Relaxed point defects in TeSnBi2O8 (P-1)

Each is one defect in a periodic cell, named by the atoms that it adds and removes. Nearby atoms may have rearranged, and its site needn't be the most stable one. Unless it was free, the lattice is the bulk crystal's, which may come from another functional.

One O vacancy (Bi10O39Sn5Te5, charge +2), loosely relaxed in r2SCAN:
59
Lattice="8.3224 -4.598 -0.0749 -5.9515 -5.166 5.4318 -1.5446 -8.6245 -5.2195" pbc="T T T"
Te 2.623 -10.907 -5.232
Bi 5.754 -12.618 -4.231
O 4.45 -14.493 -3.636
O 2.614 -9.927 -3.553
O -0.445 -10.238 -2.816
Sn 2.872 -13.515 -2.57
Sn 1.025 -8.878 -2.608
O 4.437 -12.17 -2.443
O 2.517 -7.544 -2.369
O -2.128 -12.106 -2.264
O 6.01 -7.968 -1.765
O 1.343 -12.488 -1.57
O -0.512 -7.898 -1.59
Bi 2.638 -5.643 -1.359
Bi 4.207 -10.358 -1.306
Bi -0.193 -14.855 -1.218
Bi -2.024 -10.221 -1.214
O 1.79 -9.874 -0.872
O -0.202 -5.242 -0.937
O 6.355 -5.231 -0.906
O -4.805 -9.847 -0.758
O -2.925 -14.427 -0.716
O 4.09 -6.787 -0.184
Te 5.989 -6.972 -0.064
O -2.443 -6.739 -0.098
O 2.263 -2.129 -0.125
O -0.582 -11.347 -0.027
Te -0.524 -6.872 0.038
O 1.193 -15.951 0.072
Te 1.314 -11.501 0.087
O -0.423 -2.451 0.123
O 3.267 -11.657 0.183
Te -5.205 -11.491 0.179
O 1.395 -7.011 0.167
O -3.277 -11.61 0.293
O -1.401 -16.209 0.375
O 5.593 -8.551 0.901
O 3.808 -3.946 0.891
O -5.535 -13.172 1.046
O 0.979 -13.182 1.003
O -0.905 -8.513 0.996
Bi 2.841 -8.114 1.396
Bi 1.025 -3.517 1.403
Bi -1.869 -12.737 1.491
Bi -3.467 -8.118 1.492
O 1.329 -10.513 1.739
O -0.507 -5.849 1.68
O -5.192 -10.501 1.857
O 2.951 -6.238 2.415
O -1.694 -10.835 2.524
O -3.462 -6.213 2.486
Sn -0.231 -9.47 2.715
Sn -2.021 -4.845 2.744
Sn -6.574 -9.318 2.833
O 1.256 -8.145 3
O -5.103 -8.053 3.053
O -1.759 -8.442 3.748
O -3.638 -3.871 3.723
Bi -5.003 -6.138 4.051

One O vacancy (Bi10O39Sn5Te5, charge +1, atomic moments summing to 0.7 μB), loosely relaxed in r2SCAN:
59
Lattice="8.3224 -4.598 -0.0749 -5.9515 -5.166 5.4318 -1.5446 -8.6245 -5.2195" pbc="T T T"
Te 2.608 -10.908 -5.242
Bi 5.787 -12.553 -4.219
O 4.463 -14.473 -3.614
O 2.599 -9.937 -3.567
O -0.437 -10.239 -2.82
Sn 2.88 -13.492 -2.568
Sn 1.038 -8.877 -2.608
O 4.451 -12.158 -2.441
O 2.541 -7.548 -2.369
O -2.144 -12.119 -2.272
O 5.982 -7.887 -1.713
O 1.346 -12.441 -1.617
O -0.485 -7.883 -1.579
Bi 4.325 -10.322 -1.332
Bi 2.614 -5.654 -1.346
Bi -0.177 -14.83 -1.204
Bi -2.036 -10.221 -1.243
O 1.794 -9.842 -0.873
O 6.368 -5.185 -0.881
O -4.793 -9.844 -0.764
O -0.105 -5.237 -0.845
O -2.95 -14.427 -0.716
O 2.24 -2.174 -0.155
O -2.422 -6.737 -0.085
O 4.07 -6.741 -0.116
O -0.582 -11.298 -0.039
Te 5.978 -6.941 -0.04
O 1.221 -15.941 0.058
O 3.281 -11.629 0.148
Te 1.325 -11.47 0.064
Te -0.502 -6.876 0.067
Te -5.173 -11.509 0.165
O 1.418 -7.038 0.202
O -0.426 -2.427 0.167
O -3.245 -11.638 0.254
O -1.407 -16.188 0.364
O 0.962 -13.135 0.942
O 5.593 -8.538 0.923
O 3.824 -3.951 0.88
O -5.527 -13.177 1.046
O -0.903 -8.517 1.001
Bi 2.868 -8.122 1.429
Bi 1.016 -3.531 1.408
Bi -1.819 -12.711 1.498
Bi -3.573 -8.161 1.473
O 1.337 -10.476 1.73
O -0.511 -5.876 1.728
O -5.108 -10.522 1.821
O 2.964 -6.23 2.441
O -1.684 -10.826 2.54
O -3.497 -6.263 2.489
Sn -0.227 -9.452 2.726
Sn -2.049 -4.877 2.745
Sn -6.732 -9.545 2.78
O -5.252 -8.158 2.99
O 1.258 -8.121 3.012
O -1.76 -8.441 3.747
O -3.639 -3.87 3.709
Bi -5.107 -6.27 3.998

One Bi vacancy (Bi9O40Sn5Te5, charge -3), loosely relaxed in r2SCAN:
59
Lattice="8.3224 -4.598 -0.0749 -5.9515 -5.166 5.4318 -1.5446 -8.6245 -5.2195" pbc="T T T"
O 2.59 -9.988 -3.564
O 6.069 -10.172 -3.065
O -0.421 -10.242 -2.862
Sn 2.902 -13.494 -2.599
Sn 1.063 -8.887 -2.609
O 2.548 -7.531 -2.402
O 4.45 -12.345 -2.273
O -2.136 -12.129 -2.272
Bi 4.54 -10.381 -1.657
O 6.014 -7.861 -1.674
O 1.318 -12.4 -1.638
Bi -2.143 -10.106 -1.453
O -0.445 -7.932 -1.537
Bi 2.616 -5.656 -1.364
Bi -0.189 -14.999 -0.976
O 6.392 -5.293 -0.95
O -0.089 -5.267 -0.878
O 1.675 -9.776 -0.838
O -3.024 -14.42 -0.74
O -4.82 -9.825 -0.727
O -0.627 -11.248 -0.096
O -2.401 -6.721 -0.071
O 4.074 -6.736 -0.13
O 2.243 -2.208 -0.145
O 1.31 -16.062 0.001
Te 1.289 -11.426 0.044
Te 6.003 -6.916 -0.011
Te 4.183 -2.321 -0.04
Te -0.499 -6.89 0.072
O 3.183 -11.595 0.21
Te -5.153 -11.497 0.169
O -3.221 -11.537 0.237
O 1.434 -7.004 0.219
O -0.394 -2.492 0.203
O -1.475 -16.308 0.275
O 5.608 -8.583 0.869
O 3.747 -3.98 0.87
O -5.33 -13.206 1.001
O 0.914 -13.082 0.958
O -0.884 -8.496 1.044
Bi -1.778 -12.652 1.407
Bi 2.906 -8.089 1.444
Bi -3.707 -8.075 1.454
Bi 1.084 -3.582 1.476
O 1.276 -10.457 1.726
O 5.947 -6.058 1.705
O -0.512 -5.859 1.715
O -5.139 -10.49 1.842
O -1.694 -10.825 2.516
O -3.572 -6.224 2.535
O 2.949 -6.214 2.465
Sn 1.568 -14.092 2.725
Sn -2.071 -4.877 2.71
Sn -0.23 -9.458 2.779
O -5.306 -8.096 3.048
O 1.259 -8.123 2.983
O -1.836 -8.484 3.714
O -3.582 -3.819 3.681
Bi -5.188 -6.224 4.177

One Bi vacancy (Bi9O40Sn5Te5, charge -2, atomic moments summing to 0.9 μB), loosely relaxed in r2SCAN:
59
Lattice="8.3224 -4.598 -0.0749 -5.9515 -5.166 5.4318 -1.5446 -8.6245 -5.2195" pbc="T T T"
O 2.612 -9.996 -3.55
O 5.973 -10.056 -3.097
O -0.41 -10.25 -2.856
Sn 2.889 -13.537 -2.614
Sn 1.063 -8.883 -2.62
O 2.555 -7.534 -2.411
O 4.439 -12.36 -2.323
O -2.131 -12.131 -2.262
O 6.022 -7.901 -1.702
O 1.346 -12.4 -1.637
Bi 4.393 -10.474 -1.583
O -0.451 -7.942 -1.54
Bi -2.118 -10.109 -1.443
Bi 2.634 -5.659 -1.36
Bi -0.216 -14.998 -1.006
O 6.391 -5.333 -0.976
O 1.75 -9.784 -0.872
O -0.126 -5.275 -0.911
O 3.485 -14.416 -0.797
O -3.004 -14.426 -0.732
O -0.605 -11.235 -0.102
O 4.079 -6.761 -0.145
O -2.419 -6.737 -0.097
O 2.255 -2.197 -0.128
Te 1.304 -11.423 0.034
Te 6.004 -6.941 -0.015
Te 4.191 -2.33 -0.031
O 1.272 -15.989 0.117
Te -0.508 -6.89 0.067
O 3.226 -11.583 0.194
Te -5.166 -11.481 0.18
O -3.234 -11.532 0.238
O 1.421 -7.005 0.209
O -0.394 -2.509 0.194
O -1.458 -16.321 0.286
O 5.599 -8.6 0.864
O 3.749 -3.994 0.864
O -5.347 -13.196 1.004
O 0.955 -13.067 0.964
O -0.901 -8.491 1.046
Bi -1.799 -12.649 1.4
Bi 2.888 -8.109 1.432
Bi -3.645 -8.059 1.495
Bi 1.081 -3.586 1.471
O 1.3 -10.429 1.696
O 5.944 -6.076 1.697
O -0.528 -5.852 1.699
O -5.134 -10.487 1.863
O -1.694 -10.825 2.508
O -3.561 -6.203 2.55
O 2.932 -6.237 2.467
Sn 1.627 -14.037 2.718
Sn -2.072 -4.858 2.728
Sn -0.227 -9.468 2.768
O 1.264 -8.142 3
O -5.271 -8.053 3.053
O -1.825 -8.481 3.716
O -3.621 -3.814 3.702
Bi -5.169 -6.193 4.21

One Te vacancy (Bi10O40Sn5Te4, charge -6), loosely relaxed in r2SCAN:
59
Lattice="8.3224 -4.598 -0.0749 -5.9515 -5.166 5.4318 -1.5446 -8.6245 -5.2195" pbc="T T T"
O 0.111 -8.345 -4.365
Bi 6.338 -12.071 -3.991
O 2.578 -9.935 -3.607
O 4.414 -14.619 -3.534
O 6.192 -10.195 -2.874
O -0.388 -10.462 -2.669
Sn 0.96 -8.974 -2.68
Sn 2.985 -13.437 -2.506
O 4.334 -11.95 -2.514
O 2.458 -7.589 -2.418
O -2.248 -12.217 -2.309
O 6.059 -7.803 -1.724
O 1.368 -12.478 -1.576
O -0.469 -7.794 -1.649
Bi 2.453 -5.67 -1.471
Bi 4.51 -10.212 -1.391
Bi -2.393 -10.342 -1.194
Bi -0.088 -14.88 -1.131
O 1.678 -9.821 -0.896
O 6.371 -5.207 -0.912
O -3.1 -14.443 -0.717
O -4.488 -9.469 -0.745
O -0.194 -5.169 -0.709
O 4.111 -6.765 -0.158
O 2.259 -2.301 -0.176
O -2.426 -6.788 -0.117
O 1.214 -15.96 -0.003
O -0.578 -11.38 -0.034
Te 6.012 -6.883 -0.039
Te 4.182 -2.338 -0.023
Te 1.307 -11.449 0.058
Te -0.524 -6.905 0.075
O 3.23 -11.488 0.213
O 1.378 -7.022 0.194
O -0.407 -2.402 0.227
O -1.428 -16.198 0.282
O -3.221 -11.614 0.252
O 5.683 -8.619 0.745
O -0.882 -8.58 0.949
O 3.812 -3.967 0.93
O 1.092 -13.135 0.965
Bi -1.919 -12.697 1.378
Bi -3.898 -8.39 1.387
Bi 0.979 -3.574 1.428
Bi 3.035 -8.118 1.507
O 1.281 -10.438 1.703
O -0.57 -5.984 1.76
O -4.939 -10.321 2.246
O -1.719 -10.843 2.523
O -3.43 -6.465 2.528
O 3.033 -6.199 2.455
Sn -0.232 -9.476 2.734
Sn -2.153 -4.955 2.659
Sn -6.633 -9.4 2.883
O 1.258 -8.112 2.946
O -5.355 -7.891 3.015
O -3.847 -4.034 3.297
O -1.743 -8.515 3.765
Bi -4.886 -5.967 4.157

One Te vacancy (Bi10O40Sn5Te4, charge -5, atomic moments summing to 0.9 μB), loosely relaxed in r2SCAN:
59
Lattice="8.3224 -4.598 -0.0749 -5.9515 -5.166 5.4318 -1.5446 -8.6245 -5.2195" pbc="T T T"
O 0.119 -8.335 -4.368
Bi 6.296 -12.066 -3.982
O 2.577 -9.936 -3.602
O 4.416 -14.618 -3.529
O 6.18 -10.198 -2.876
O -0.395 -10.445 -2.687
Sn 0.97 -8.973 -2.66
Sn 2.975 -13.439 -2.525
O 4.34 -11.967 -2.497
O 2.444 -7.57 -2.427
O -2.235 -12.214 -2.308
O -0.471 -7.796 -1.654
O 6.05 -7.808 -1.718
O 1.368 -12.476 -1.582
Bi 2.484 -5.665 -1.45
Bi 4.507 -10.209 -1.385
Bi -2.353 -10.346 -1.202
Bi -0.076 -14.887 -1.126
O 1.68 -9.819 -0.885
O 6.37 -5.208 -0.91
O -3.094 -14.442 -0.717
O -4.497 -9.478 -0.741
O -0.187 -5.176 -0.727
O 4.104 -6.766 -0.155
O 2.258 -2.292 -0.172
O -2.427 -6.785 -0.112
O 1.229 -15.966 0.014
O -0.582 -11.379 -0.043
Te 6.009 -6.881 -0.034
Te 4.184 -2.335 -0.022
Te 1.305 -11.453 0.058
Te -0.52 -6.906 0.071
O -3.235 -11.61 0.236
O 3.231 -11.496 0.208
O 1.385 -7.022 0.192
O -0.406 -2.404 0.222
O -1.425 -16.199 0.29
O 5.675 -8.612 0.762
O -0.881 -8.58 0.947
O 3.809 -3.968 0.92
O 1.087 -13.136 0.965
Bi -1.93 -12.691 1.375
Bi -3.874 -8.356 1.377
Bi 0.982 -3.579 1.42
Bi 3.006 -8.124 1.487
O 1.283 -10.449 1.707
O -0.561 -5.979 1.753
O -4.931 -10.291 2.218
O -1.723 -10.837 2.52
O -3.447 -6.443 2.513
O 3.045 -6.218 2.463
Sn -0.232 -9.476 2.734
Sn -2.134 -4.956 2.662
Sn -6.652 -9.399 2.879
O 1.262 -8.117 2.949
O -5.338 -7.913 3.03
O -3.853 -4.063 3.325
O -1.746 -8.504 3.76
Bi -4.91 -6.001 4.164

One Sn vacancy (Bi10O40Sn4Te5, charge -4), loosely relaxed in r2SCAN:
59
Lattice="8.3224 -4.598 -0.0749 -5.9515 -5.166 5.4318 -1.5446 -8.6245 -5.2195" pbc="T T T"
Te 2.747 -10.936 -5.22
Bi 6.29 -12.133 -3.784
O 4.442 -14.57 -3.576
O 2.934 -9.979 -3.602
O -0.479 -10.164 -2.858
O 6.054 -10.202 -2.932
Sn 2.899 -13.554 -2.605
O 4.384 -12.216 -2.342
O 2.595 -7.658 -2.341
O -2.1 -12.162 -2.22
O 5.996 -7.849 -1.698
O 1.372 -12.489 -1.591
O -0.816 -7.842 -1.597
Bi 4.149 -10.285 -1.489
Bi 2.538 -5.793 -1.485
Bi -0.263 -14.873 -1.298
Bi -1.825 -10.113 -1.258
O 6.363 -5.251 -0.932
O -0.182 -5.242 -0.868
O 3.496 -14.44 -0.833
O -2.928 -14.426 -0.733
O 1.856 -9.886 -0.708
O 1.21 -15.849 -0.073
O 4.069 -6.73 -0.14
O 2.349 -2.133 -0.105
O -0.527 -11.326 -0.047
Te -0.631 -6.885 0.021
Te 5.992 -6.898 -0.027
Te -5.194 -11.497 0.126
Te 1.36 -11.49 0.107
O 1.312 -7.063 0.126
O -2.535 -6.648 0.059
O -1.3 -16.34 0.175
O 3.277 -11.736 0.231
O -0.408 -2.467 0.161
O -3.307 -11.661 0.28
O -5.69 -13.101 0.941
O 5.622 -8.544 0.878
O 3.843 -3.954 0.888
O 0.991 -13.144 0.991
O -0.906 -8.56 0.968
Bi 2.777 -8.169 1.277
Bi -2.011 -12.873 1.493
Bi -3.573 -8.115 1.531
Bi 1.123 -3.405 1.504
O -0.546 -5.94 1.724
O -5.207 -10.496 1.824
O 1.328 -10.544 1.823
O 2.933 -6.255 2.356
O -1.735 -10.825 2.454
O -3.513 -6.227 2.572
Sn -0.253 -9.52 2.74
Sn -2.037 -4.843 2.714
Sn 1.588 -14.031 2.763
O 1.223 -8.136 2.882
O -5.224 -8.107 3.096
O -3.618 -3.817 3.629
O -1.744 -8.423 3.729
Bi -5.068 -6.194 4.175

One Sn vacancy (Bi10O40Sn4Te5, charge -3, atomic moments summing to 0.9 μB), loosely relaxed in r2SCAN:
59
Lattice="8.3224 -4.598 -0.0749 -5.9515 -5.166 5.4318 -1.5446 -8.6245 -5.2195" pbc="T T T"
Te 2.75 -10.934 -5.223
Bi 6.268 -12.138 -3.775
O 4.443 -14.566 -3.58
O 2.937 -9.971 -3.602
O -0.506 -10.151 -2.873
O 6.05 -10.203 -2.928
Sn 7.536 -8.866 -2.664
Sn 2.901 -13.552 -2.609
O 4.388 -12.215 -2.346
O 2.623 -7.671 -2.326
O -2.097 -12.146 -2.228
O 5.994 -7.853 -1.694
O 1.365 -12.485 -1.603
O -0.82 -7.849 -1.596
Bi 4.169 -10.279 -1.498
Bi 2.533 -5.774 -1.47
Bi -0.257 -14.895 -1.295
Bi -1.853 -10.119 -1.245
O 6.375 -5.259 -0.941
O -0.177 -5.246 -0.869
O -4.812 -9.828 -0.753
O -2.915 -14.419 -0.732
O 1.809 -9.884 -0.728
O 1.224 -15.872 -0.06
O -0.548 -11.342 -0.05
O 4.064 -6.722 -0.147
O 2.349 -2.13 -0.098
Te -0.633 -6.886 0.024
Te 5.992 -6.897 -0.027
Te -5.18 -11.477 0.135
Te 1.345 -11.509 0.098
O 1.312 -7.066 0.119
O -2.537 -6.643 0.056
O -1.298 -16.345 0.177
O 3.263 -11.714 0.218
O -0.403 -2.475 0.168
O -3.287 -11.644 0.284
O 5.609 -8.536 0.888
O 3.838 -3.95 0.89
O 0.977 -13.158 0.986
O -5.644 -13.102 0.961
O -0.919 -8.567 0.966
Bi 2.786 -8.16 1.276
Bi -1.981 -12.868 1.477
Bi -3.578 -8.092 1.528
Bi 1.128 -3.424 1.49
O -0.541 -5.936 1.725
O -5.2 -10.501 1.836
O 1.317 -10.542 1.796
O 2.945 -6.265 2.362
O -1.737 -10.842 2.462
O -3.519 -6.215 2.576
Sn -0.258 -9.522 2.739
Sn -2.033 -4.841 2.714
O 1.229 -8.148 2.877
O -5.236 -8.098 3.09
O -1.75 -8.427 3.728
O -3.607 -3.819 3.657
Bi -5.076 -6.204 4.176

One interstitial O atom (Bi10O41Sn5Te5, charge -2), loosely relaxed in r2SCAN:
61
Lattice="8.3224 -4.598 -0.0749 -5.9515 -5.166 5.4318 -1.5446 -8.6245 -5.2195" pbc="T T T"
Bi 5.991 -12.324 -3.888
O 4.418 -14.447 -3.661
O 2.615 -9.937 -3.591
O 6.075 -10.313 -2.985
O -0.394 -10.257 -2.819
Sn 1.081 -8.9 -2.576
Sn 2.877 -13.482 -2.529
O 4.332 -12.132 -2.326
O 2.629 -7.625 -2.327
O -2.117 -12.135 -2.244
O 6.01 -8.065 -1.602
O -0.482 -7.896 -1.571
O 1.326 -12.48 -1.47
Bi 2.557 -5.662 -1.454
O -5.091 -12.524 -1.434
Bi 4.494 -10.187 -1.408
Bi -2.105 -10.226 -1.26
Bi -0.046 -14.995 -0.964
O -4.547 -9.916 -0.889
O 1.747 -9.802 -0.856
O -0.135 -5.251 -0.921
O -2.918 -14.512 -0.737
O 1.073 -16.755 -0.358
O -2.439 -6.702 -0.091
O 4.069 -6.741 -0.145
O 2.227 -2.134 -0.141
O -0.598 -11.206 -0.045
Te 5.969 -6.932 -0.043
Te 4.136 -2.335 -0.009
Te 1.312 -11.389 0.122
Te -0.524 -6.853 0.056
O 3.217 -11.604 0.232
Te -5.207 -11.442 0.208
O 1.397 -7.01 0.166
O -0.421 -2.424 0.202
O -1.477 -16.424 0.337
O -3.233 -11.654 0.251
O 1.764 -14.659 0.463
O -0.985 -8.473 0.998
O 5.586 -8.509 0.982
O 3.682 -3.936 0.967
O -5.515 -13.086 1.185
O 0.726 -12.715 1.352
Bi 2.799 -8.084 1.437
Bi 1.025 -3.543 1.415
Bi -1.766 -12.698 1.45
Bi -3.629 -8.108 1.471
O 1.372 -10.233 1.683
O -0.54 -5.792 1.657
O -4.818 -10.589 2.048
O -1.696 -10.823 2.486
O -3.505 -6.245 2.522
O 2.968 -6.231 2.542
Sn -6.656 -9.556 2.656
Sn -0.261 -9.431 2.733
O 1.041 -7.932 2.8
Sn -2.043 -4.877 2.772
O -5.259 -8.13 3.014
O -1.847 -8.52 3.772
Bi -5.18 -6.206 4.051
O 0.454 -10.502 4.378

One interstitial O atom (Bi10O41Sn5Te5, charge -1, atomic moments summing to 0.9 μB), loosely relaxed in r2SCAN:
61
Lattice="8.3224 -4.598 -0.0749 -5.9515 -5.166 5.4318 -1.5446 -8.6245 -5.2195" pbc="T T T"
Te 2.573 -10.928 -5.217
Bi 5.981 -12.225 -3.892
O 4.429 -14.442 -3.606
O 2.597 -9.904 -3.571
O 6.066 -10.243 -2.928
O -0.378 -10.243 -2.801
Sn 1.083 -8.875 -2.575
Sn 2.892 -13.49 -2.518
O 2.594 -7.561 -2.351
O 4.323 -12.107 -2.332
O -2.106 -12.11 -2.232
O -0.47 -7.866 -1.584
O 6.008 -7.928 -1.645
O 1.364 -12.476 -1.503
O -5.058 -12.405 -1.404
Bi 4.47 -10.211 -1.359
Bi 2.59 -5.626 -1.398
Bi -1.987 -10.195 -1.213
Bi -0.164 -15.025 -1.136
O 6.359 -5.258 -0.984
O -0.12 -5.234 -0.874
O 1.721 -9.793 -0.807
O -2.946 -14.47 -0.727
O -4.563 -9.787 -0.725
O 0.692 -17.02 -0.644
O -2.425 -6.707 -0.074
O 4.059 -6.729 -0.13
O 2.218 -2.118 -0.122
O -0.549 -11.29 0.009
Te 5.973 -6.88 -0.014
Te 1.359 -11.438 0.12
O 1.417 -6.99 0.144
Te -0.513 -6.866 0.073
O 3.263 -11.585 0.236
Te -5.003 -11.417 0.245
O -0.429 -2.401 0.21
O 1.551 -15.365 0.315
O -3.11 -11.634 0.316
O -1.501 -16.315 0.371
O -0.98 -8.539 0.935
O 5.594 -8.486 0.963
O 3.696 -3.93 0.956
O -5.504 -13.038 1.146
O 0.921 -13.002 1.129
Bi 2.826 -8.092 1.38
Bi 1.025 -3.527 1.415
Bi -1.686 -12.747 1.546
Bi -3.6 -8.077 1.527
O -0.547 -5.808 1.679
O 1.359 -10.403 1.767
O -4.896 -10.44 1.963
O -1.686 -10.842 2.524
O 2.997 -6.262 2.507
O -3.532 -6.165 2.526
O 0.952 -7.904 2.604
Sn -0.267 -9.456 2.721
Sn -6.674 -9.51 2.792
Sn -2.043 -4.835 2.779
O -5.248 -8.109 3.058
O -1.835 -8.481 3.762
Bi -5.194 -6.194 4.06

One interstitial O atom (Bi10O41Sn5Te5, charge -3, atomic moments summing to 0.9 μB), loosely relaxed in r2SCAN:
61
Lattice="8.3224 -4.598 -0.0749 -5.9515 -5.166 5.4318 -1.5446 -8.6245 -5.2195" pbc="T T T"
O 0.357 -8.043 -4.238
Bi 6.012 -12.326 -3.88
O 2.621 -9.946 -3.59
O 6.088 -10.311 -2.975
O -0.367 -10.325 -2.791
Sn 1.077 -8.925 -2.585
Sn 2.886 -13.461 -2.51
O 4.319 -12.084 -2.352
O 2.608 -7.61 -2.356
O -2.129 -12.158 -2.264
O 6.016 -8.054 -1.611
O -0.473 -7.9 -1.57
O 1.33 -12.468 -1.454
Bi 2.537 -5.658 -1.456
Bi 4.51 -10.169 -1.401
Bi -2.122 -10.249 -1.266
Bi -0.052 -14.978 -0.939
O -4.502 -9.829 -0.897
O 1.766 -9.788 -0.857
O -0.156 -5.245 -0.898
O -2.947 -14.516 -0.735
O 0.997 -16.764 -0.346
O 4.076 -6.749 -0.151
O 2.23 -2.171 -0.152
O -2.44 -6.727 -0.102
O -0.579 -11.181 -0.039
Te 5.975 -6.93 -0.048
Te 4.139 -2.342 -0.002
Te 1.319 -11.367 0.128
Te -0.525 -6.865 0.056
O -3.157 -11.646 0.223
O 3.224 -11.586 0.234
Te -5.236 -11.449 0.197
O 1.397 -7.009 0.173
O -0.416 -2.416 0.203
O -1.482 -16.42 0.342
O 1.724 -14.586 0.473
O 5.609 -8.533 0.939
O -0.984 -8.485 0.999
O 3.682 -3.942 0.979
Bi -1.749 -12.684 1.449
O 0.73 -12.644 1.402
Bi -3.666 -8.164 1.449
Bi 1.015 -3.565 1.401
Bi 2.817 -8.071 1.464
O 5.957 -5.834 1.559
O 1.395 -10.192 1.682
O -0.545 -5.818 1.661
O -4.824 -10.55 2.117
O -1.689 -10.819 2.5
O -3.484 -6.307 2.503
O 2.977 -6.22 2.572
Sn -6.655 -9.538 2.656
Sn -0.251 -9.422 2.739
Sn -2.054 -4.904 2.745
O 1.034 -7.906 2.793
O -5.263 -8.108 3.015
O -3.604 -3.971 3.673
O -1.836 -8.533 3.784
Bi -5.123 -6.173 4.049
O 0.461 -10.498 4.377

One interstitial Bi atom (Bi11O40Sn5Te5, charge +5), loosely relaxed in r2SCAN:
61
Lattice="8.3224 -4.598 -0.0749 -5.9515 -5.166 5.4318 -1.5446 -8.6245 -5.2195" pbc="T T T"
O 0.288 -7.935 -4.267
Bi 5.976 -11.96 -3.985
O 2.599 -9.855 -3.625
O -0.237 -10.397 -2.967
O 6.027 -10.246 -2.835
Bi -2.315 -10.213 -2.566
Sn 2.789 -13.453 -2.491
Sn 1.048 -8.921 -2.504
O 4.374 -12.231 -2.36
O 2.558 -7.601 -2.373
O -2.119 -12.241 -2.304
O 5.938 -7.877 -1.773
O 1.257 -12.503 -1.534
O -0.521 -7.945 -1.545
Bi 2.556 -5.702 -1.43
Bi -0.247 -14.76 -1.311
Bi 4.434 -10.388 -1.189
O -4.657 -9.937 -0.8
O 1.749 -9.886 -0.799
O 6.352 -5.291 -0.84
O -0.179 -5.188 -0.83
O -3.038 -14.41 -0.732
O 3.999 -6.776 -0.232
O 2.201 -2.203 -0.23
O -0.628 -11.418 -0.111
Te 5.866 -7 -0.116
O 1.213 -15.813 0.019
O -2.425 -6.957 0.033
Te 1.278 -11.504 0.141
Te -0.505 -6.855 0.059
O 3.2 -11.782 0.22
Te -5.211 -11.498 0.187
O 1.403 -6.97 0.15
O -1.461 -16.155 0.27
Bi -2.054 -9.99 0.337
O -3.305 -11.812 0.391
O -0.542 -2.342 0.498
O 5.554 -8.643 0.818
O 3.696 -3.884 0.941
O 0.883 -13.163 1.009
O -0.621 -8.551 1.074
Bi 1.234 -3.716 1.224
Bi 2.808 -8.131 1.403
Bi -1.878 -13.122 1.524
O 5.658 -6.064 1.613
O 1.315 -10.501 1.79
O -5.145 -10.404 1.825
Bi -3.852 -8.016 1.785
O -0.551 -5.958 1.761
O -1.693 -10.762 2.319
O 2.877 -6.168 2.372
O -3.735 -6.086 2.538
Sn 1.552 -14.06 2.736
Sn -2.112 -4.895 2.709
Sn -0.144 -9.478 2.918
O 1.326 -8.142 3.078
O -5.414 -8.023 3.224
O -1.79 -8.474 3.74
O -3.677 -3.89 3.771
Bi -5.207 -6.046 4.221
Te -1.834 -7.448 5.38

One interstitial Bi atom (Bi11O40Sn5Te5, charge +3), loosely relaxed in r2SCAN:
61
Lattice="8.3224 -4.598 -0.0749 -5.9515 -5.166 5.4318 -1.5446 -8.6245 -5.2195" pbc="T T T"
Bi 6.235 -12.331 -4.122
O 2.286 -10.08 -3.686
O 4.458 -14.537 -3.606
O 6.362 -10.427 -3.122
O -0.473 -10.162 -2.921
Bi 4.255 -10.189 -2.707
Sn 2.885 -13.483 -2.65
Sn 1.016 -8.852 -2.553
Sn -0.746 -4.312 -2.595
O 4.435 -12.236 -2.453
O 2.55 -7.574 -2.433
O -1.981 -12.157 -2.171
O 6.017 -7.945 -1.666
O 1.306 -12.483 -1.581
O -0.519 -7.908 -1.583
Bi -2.033 -10.141 -1.353
Bi 2.648 -5.759 -1.258
Bi -0.201 -14.624 -1.103
O 6.348 -5.181 -0.977
O 3.517 -14.407 -0.905
O 1.824 -9.885 -0.898
O -0.043 -5.262 -0.881
O -2.957 -14.456 -0.699
O 2.19 -2.183 -0.336
O 1.251 -15.983 -0.201
O -2.414 -6.772 -0.173
O 4.116 -6.895 -0.089
Te 6.034 -6.838 -0.063
O -0.567 -11.176 -0.029
Te 1.33 -11.472 0.061
Te -5.161 -11.448 0.094
Te -0.521 -6.875 0.069
O -0.376 -2.334 0.079
O 3.22 -11.797 0.247
O -3.254 -11.528 0.221
Bi 4.465 -9.902 0.186
O 1.4 -7.122 0.17
O -1.51 -16.109 0.56
O 3.753 -4.018 0.76
O 0.865 -13.097 1.012
O -0.903 -8.528 0.962
O -2.356 -3.902 1.037
O -5.594 -13.04 1.102
Bi 1.018 -3.499 1.338
Bi -1.773 -12.517 1.383
Bi -3.678 -8.448 1.438
O -5.134 -10.375 1.719
O 1.373 -10.421 1.73
Bi 2.653 -7.974 1.677
O -0.476 -5.865 1.715
O -3.483 -6.141 2.265
O 2.791 -6.035 2.415
O -1.721 -10.789 2.534
Sn -0.244 -9.441 2.683
Sn -1.929 -4.849 2.843
O -5.208 -8.135 2.979
O 1.073 -7.972 3.104
O -1.803 -8.425 3.619
O -3.554 -3.861 3.69
Bi -5.19 -6.238 3.919
Te -1.891 -7.529 5.269
